Relaxed structures from a DFT study of B on Si's site next to F on O's site in HfSiO4 (I41/amd)

They can include metastable forms, forms that only their symmetry keeps from distorting, and reference structures, such as a clean host or a free molecule. Many lattices were held, and may come from another functional. Learned potentials proposed many of the starting structures, and made any amorphous part.

A supercell with the defect (1 B, 1 F, 16 Hf, 63 O and 15 Si atoms), relaxed in r2SCAN:
96
Lattice="-6.5812 -6.5812 -5.9708 -6.5812 6.5812 5.9708 -6.5812 6.5812 -5.9708" pbc="T T T"
O -13.184 0.439 -10.788
Si -13.172 1.65 -9.706
O -14.391 1.637 -8.637
O -11.958 1.649 -8.625
Hf -9.872 1.665 -8.215
O -9.872 -2.817 -7.829
O -9.873 -0.4 -7.803
O -16.454 3.692 -7.844
O -9.873 3.743 -7.785
O -13.163 3.726 -7.132
Si -9.873 -1.616 -6.736
Hf -13.169 1.649 -6.713
Si -16.454 4.903 -6.742
Si -9.873 4.958 -6.699
O -11.089 1.645 -6.299
O -8.656 1.645 -6.299
O -11.087 -1.639 -5.655
O -8.659 -1.638 -5.655
O -17.668 4.912 -5.661
O -15.24 4.912 -5.661
O -11.084 4.932 -5.616
O -8.662 4.931 -5.617
Hf -6.578 -1.638 -5.223
Si -9.872 1.615 -5.225
Hf -13.162 4.938 -5.225
Hf -6.584 4.937 -5.225
O -6.568 -3.712 -4.805
O -13.174 0.436 -4.801
O -6.57 0.436 -4.801
O -13.172 2.862 -4.8
O -6.572 2.861 -4.8
O -13.142 7.02 -4.818
O -9.873 0.397 -4.152
O -16.454 7.016 -4.155
O -9.873 2.822 -4.134
F -9.87 6.913 -4.075
Hf -9.873 -1.695 -3.77
Si -13.168 1.648 -3.717
Si -6.577 1.648 -3.717
Hf -16.454 4.94 -3.749
Hf -9.872 4.864 -3.709
Si -13.154 8.231 -3.735
O -7.796 -1.652 -3.322
O -5.366 -1.635 -3.313
O -11.947 4.931 -3.308
O -7.798 4.931 -3.309
O -14.375 4.956 -3.326
O -5.37 4.955 -3.326
O -14.368 8.23 -2.655
O -11.935 8.218 -2.667
O -14.381 1.649 -2.628
O -11.953 1.643 -2.644
O -7.792 1.643 -2.645
O -5.365 1.65 -2.627
Hf -9.872 8.207 -2.284
Si -6.582 -1.638 -2.238
Hf -9.873 1.61 -2.229
Hf -3.291 1.667 -2.209
Si -13.167 4.942 -2.238
Si -6.578 4.942 -2.238
O -9.872 -0.461 -1.839
O -3.291 -0.405 -1.798
O -9.873 3.707 -1.816
O -9.872 6.14 -1.816
O -6.565 -0.424 -1.157
O -13.169 3.729 -1.159
O -6.578 3.73 -1.159
O -13.162 6.156 -1.159
O -6.583 6.157 -1.159
O -13.164 10.306 -1.162
Hf -13.203 1.66 -0.722
Hf -6.543 1.661 -0.722
Si -9.873 4.928 -0.739
Hf -13.157 8.23 -0.743
O -11.094 1.642 -0.332
O -8.651 1.642 -0.332
O -4.427 1.794 -0.28
O -2.156 1.794 -0.28
O -11.083 8.229 -0.344
O -8.662 8.229 -0.344
O -11.088 4.931 0.336
O -8.658 4.932 0.336
B -3.291 2.087 0.477
Si -9.873 1.651 0.741
Hf -6.586 4.943 0.748
Si -9.872 8.226 0.741
O -6.595 2.869 1.165
O -3.291 2.776 1.688
O -9.872 2.865 1.825
O -9.873 7.014 1.824
O -9.872 9.442 1.82
Hf -9.873 4.949 2.248
O -5.367 4.93 2.649
O -7.798 4.946 2.658
Si -6.582 4.943 3.733
O -6.599 6.157 4.814

A supercell with the defect (1 B, 1 F, 16 Hf, 63 O and 15 Si atoms), relaxed in HSE06:
96
Lattice="-6.5812 -6.5812 -5.9708 -6.5812 6.5812 5.9708 -6.5812 6.5812 -5.9708" pbc="T T T"
O -13.186 0.442 -10.792
Si -13.174 1.65 -9.706
O -14.389 1.637 -8.635
O -11.962 1.648 -8.624
Hf -9.873 1.664 -8.216
O -9.872 -2.812 -7.832
O -9.873 -0.401 -7.805
O -16.454 3.694 -7.847
O -9.872 3.746 -7.788
O -13.164 3.727 -7.131
Si -9.872 -1.615 -6.736
Hf -13.169 1.649 -6.713
Si -16.454 4.902 -6.742
Si -9.873 4.956 -6.699
O -11.087 1.645 -6.302
O -8.659 1.645 -6.302
O -11.084 -1.636 -5.653
O -8.661 -1.636 -5.653
O -17.665 4.912 -5.659
O -15.242 4.912 -5.659
O -11.081 4.928 -5.615
O -8.664 4.929 -5.615
Hf -6.578 -1.638 -5.223
Si -9.873 1.616 -5.225
Hf -13.161 4.937 -5.225
Hf -6.584 4.937 -5.225
O -6.57 -3.715 -4.808
O -13.174 0.438 -4.803
O -6.571 0.439 -4.804
O -13.172 2.858 -4.801
O -6.573 2.858 -4.801
O -13.14 7.023 -4.82
O -16.454 7.019 -4.153
O -9.873 0.401 -4.15
O -9.873 2.819 -4.132
F -9.874 6.908 -4.066
Hf -9.872 -1.694 -3.771
Si -13.168 1.647 -3.717
Si -6.577 1.647 -3.717
Hf -16.454 4.94 -3.749
Hf -9.873 4.861 -3.707
Si -13.153 8.231 -3.735
O -7.794 -1.651 -3.323
O -5.369 -1.634 -3.314
O -11.95 4.929 -3.31
O -7.795 4.93 -3.31
O -14.372 4.956 -3.328
O -5.374 4.957 -3.328
O -14.365 8.229 -2.653
O -11.937 8.219 -2.664
O -14.378 1.648 -2.626
O -11.955 1.642 -2.642
O -7.79 1.642 -2.642
O -5.367 1.648 -2.626
Hf -9.873 8.206 -2.281
Si -6.582 -1.638 -2.238
Hf -9.872 1.609 -2.229
Hf -3.291 1.668 -2.208
Si -13.167 4.942 -2.238
Si -6.579 4.942 -2.238
O -9.873 -0.463 -1.841
O -3.292 -0.408 -1.799
O -9.872 3.709 -1.818
O -9.873 6.137 -1.812
O -6.566 -0.427 -1.154
O -13.168 3.732 -1.157
O -6.576 3.732 -1.157
O -13.161 6.154 -1.157
O -6.585 6.154 -1.157
O -13.163 10.309 -1.16
Hf -13.201 1.661 -0.722
Hf -6.544 1.661 -0.722
Si -9.872 4.926 -0.737
Hf -13.157 8.23 -0.743
O -11.091 1.643 -0.334
O -8.654 1.643 -0.334
O -4.423 1.801 -0.287
O -2.16 1.8 -0.287
O -11.081 8.23 -0.345
O -8.664 8.23 -0.345
O -11.085 4.929 0.34
O -8.66 4.929 0.34
B -3.291 2.093 0.471
Si -9.872 1.652 0.742
Hf -6.586 4.943 0.748
Si -9.873 8.226 0.742
O -6.595 2.866 1.163
O -3.29 2.776 1.683
O -9.872 2.862 1.828
O -9.872 7.016 1.825
O -9.873 9.439 1.822
Hf -9.872 4.949 2.249
O -5.37 4.93 2.647
O -7.795 4.947 2.656
Si -6.581 4.943 3.733
O -6.598 6.154 4.816

A supercell with the defect (1 B, 1 F, 16 Hf, 63 O and 15 Si atoms), relaxed in PBEsol:
96
Lattice="-6.5812 -6.5812 -5.9708 -6.5812 6.5812 5.9708 -6.5812 6.5812 -5.9708" pbc="T T T"
O -13.183 0.436 -10.797
Si -13.17 1.65 -9.705
O -14.391 1.636 -8.628
O -11.954 1.648 -8.615
Hf -9.873 1.664 -8.215
O -16.454 3.69 -7.852
O -9.872 -2.822 -7.837
O -9.872 -0.4 -7.812
O -9.872 3.739 -7.796
O -13.163 3.723 -7.123
Si -9.872 -1.618 -6.735
Hf -13.169 1.649 -6.713
Si -16.454 4.903 -6.741
Si -9.873 4.955 -6.701
O -11.092 1.645 -6.308
O -8.654 1.646 -6.308
O -17.67 4.913 -5.651
O -15.237 4.913 -5.651
O -11.089 -1.639 -5.645
O -8.656 -1.639 -5.645
O -11.086 4.929 -5.608
O -8.66 4.929 -5.608
Hf -6.578 -1.638 -5.223
Si -9.873 1.615 -5.224
Hf -13.162 4.937 -5.225
Hf -6.583 4.937 -5.225
O -6.566 -3.709 -4.814
O -13.176 0.434 -4.811
O -6.57 0.434 -4.811
O -13.175 2.863 -4.808
O -6.571 2.864 -4.808
O -13.143 7.017 -4.826
O -9.873 0.395 -4.141
O -9.873 2.825 -4.124
F -9.874 6.923 -4.084
O -16.454 7.016 -4.145
Hf -9.872 -1.698 -3.77
Si -13.17 1.647 -3.716
Si -6.576 1.647 -3.716
Hf -16.454 4.941 -3.748
Hf -9.873 4.869 -3.713
Si -13.156 8.231 -3.734
O -7.799 -1.651 -3.33
O -5.364 -1.633 -3.322
O -11.945 4.932 -3.319
O -7.8 4.932 -3.319
O -14.378 4.956 -3.335
O -5.368 4.957 -3.335
O -11.936 8.218 -2.656
O -14.384 1.648 -2.617
O -11.952 1.642 -2.634
O -7.793 1.642 -2.634
O -5.361 1.648 -2.617
O -14.373 8.229 -2.644
Hf -9.873 8.209 -2.285
Si -6.582 -1.638 -2.238
Hf -9.873 1.611 -2.23
Hf -3.292 1.667 -2.208
Si -13.167 4.942 -2.238
Si -6.578 4.942 -2.238
O -9.873 -0.459 -1.849
O -3.291 -0.404 -1.808
O -9.873 3.706 -1.827
O -9.873 6.144 -1.83
O -13.163 10.304 -1.153
O -6.564 -0.422 -1.146
O -13.169 3.726 -1.15
O -6.576 3.726 -1.15
O -13.162 6.158 -1.15
O -6.583 6.158 -1.15
Hf -13.204 1.66 -0.72
Hf -6.541 1.66 -0.72
Si -9.872 4.93 -0.742
Hf -13.157 8.23 -0.742
O -11.085 8.23 -0.355
O -8.661 8.23 -0.355
O -11.097 1.643 -0.342
O -8.648 1.643 -0.342
O -4.428 1.792 -0.282
O -2.154 1.792 -0.282
O -11.089 4.935 0.344
O -8.656 4.934 0.344
B -3.291 2.081 0.482
Si -9.872 1.653 0.74
Hf -6.585 4.943 0.748
Si -9.873 8.227 0.742
O -6.598 2.872 1.157
O -3.292 2.778 1.697
O -9.873 2.87 1.834
O -9.873 7.014 1.834
O -9.873 9.445 1.83
Hf -9.872 4.95 2.247
O -7.8 4.948 2.648
O -5.365 4.93 2.64
Si -6.581 4.943 3.733
O -6.6 6.159 4.824

A supercell with the defect (1 B, 1 F, 16 Hf, 63 O and 15 Si atoms), relaxed in RPBE:
96
Lattice="-6.5812 -6.5812 -5.9708 -6.5812 6.5812 5.9708 -6.5812 6.5812 -5.9708" pbc="T T T"
O -13.185 0.432 -10.787
Si -13.17 1.65 -9.705
O -14.395 1.637 -8.638
O -11.95 1.646 -8.625
Hf -9.873 1.664 -8.215
O -9.872 -2.826 -7.825
O -9.872 -0.397 -7.802
O -16.453 3.689 -7.84
O -9.872 3.735 -7.788
O -13.163 3.718 -7.134
Si -9.872 -1.618 -6.734
Hf -13.169 1.649 -6.713
Si -16.454 4.906 -6.74
Si -9.872 4.954 -6.702
O -11.095 1.646 -6.298
O -8.65 1.646 -6.298
O -11.093 -1.639 -5.654
O -8.652 -1.639 -5.654
O -17.674 4.914 -5.661
O -15.233 4.914 -5.661
O -11.089 4.928 -5.62
O -8.656 4.928 -5.62
Hf -6.578 -1.638 -5.223
Si -9.873 1.615 -5.224
Hf -13.162 4.937 -5.225
Hf -6.583 4.937 -5.225
O -6.565 -3.705 -4.803
O -13.176 0.431 -4.8
O -6.569 0.431 -4.8
O -13.176 2.867 -4.798
O -6.569 2.868 -4.797
O -13.141 7.013 -4.816
O -9.873 0.392 -4.151
O -16.454 7.012 -4.156
O -9.873 2.83 -4.135
F -9.873 6.926 -4.115
Hf -9.872 -1.698 -3.768
Si -13.17 1.647 -3.716
Si -6.575 1.648 -3.716
Hf -16.454 4.941 -3.748
Hf -9.872 4.871 -3.716
Si -13.157 8.231 -3.734
O -7.803 -1.65 -3.32
O -5.36 -1.634 -3.313
O -11.942 4.933 -3.31
O -7.803 4.934 -3.31
O -14.381 4.956 -3.325
O -5.364 4.957 -3.325
O -14.376 8.228 -2.655
O -11.932 8.218 -2.667
O -14.388 1.647 -2.626
O -11.948 1.643 -2.644
O -7.797 1.643 -2.644
O -5.357 1.647 -2.626
Hf -9.873 8.213 -2.286
Si -6.582 -1.638 -2.238
Hf -9.873 1.613 -2.229
Hf -3.291 1.665 -2.204
Si -13.166 4.942 -2.238
Si -6.579 4.942 -2.238
O -9.873 -0.453 -1.838
O -3.291 -0.402 -1.798
O -9.872 3.705 -1.818
O -9.873 6.15 -1.828
O -6.564 -0.419 -1.156
O -13.168 3.722 -1.16
O -6.576 3.722 -1.16
O -13.162 6.162 -1.16
O -6.583 6.162 -1.16
O -13.164 10.3 -1.163
Hf -13.206 1.658 -0.719
Hf -6.539 1.658 -0.719
Si -9.872 4.934 -0.745
Hf -13.157 8.23 -0.742
O -11.102 1.642 -0.332
O -8.643 1.642 -0.332
O -4.432 1.782 -0.267
O -2.151 1.781 -0.267
O -11.088 8.23 -0.345
O -8.657 8.23 -0.345
O -11.093 4.939 0.331
O -8.652 4.938 0.331
B -3.291 2.072 0.491
Si -9.872 1.652 0.739
Hf -6.586 4.943 0.747
Si -9.873 8.228 0.742
O -6.599 2.875 1.168
O -3.291 2.783 1.697
O -9.873 2.873 1.822
O -9.873 7.011 1.825
O -9.873 9.449 1.821
Hf -9.872 4.95 2.245
O -7.804 4.948 2.658
O -5.361 4.931 2.651
Si -6.582 4.943 3.732
O -6.6 6.162 4.814
